Relaxed crystal structures

Ba3ScBi3 (Cmce), relaxed in HSEsol:
{"group": "Cmce", "cell": {"a": 21.614, "b": 7.444, "c": 14.399}, "sites": [["Ba", "8f", 0, 0.176, 0.1558], ["Ba", "16g", 0.1772, 0.1852, 0.8674], ["Sc", "8d", 0.4154, 0, 0], ["Bi", "8f", 0, 0.2235, 0.3977], ["Bi", "16g", 0.1601, 0.2045, 0.6221]]}
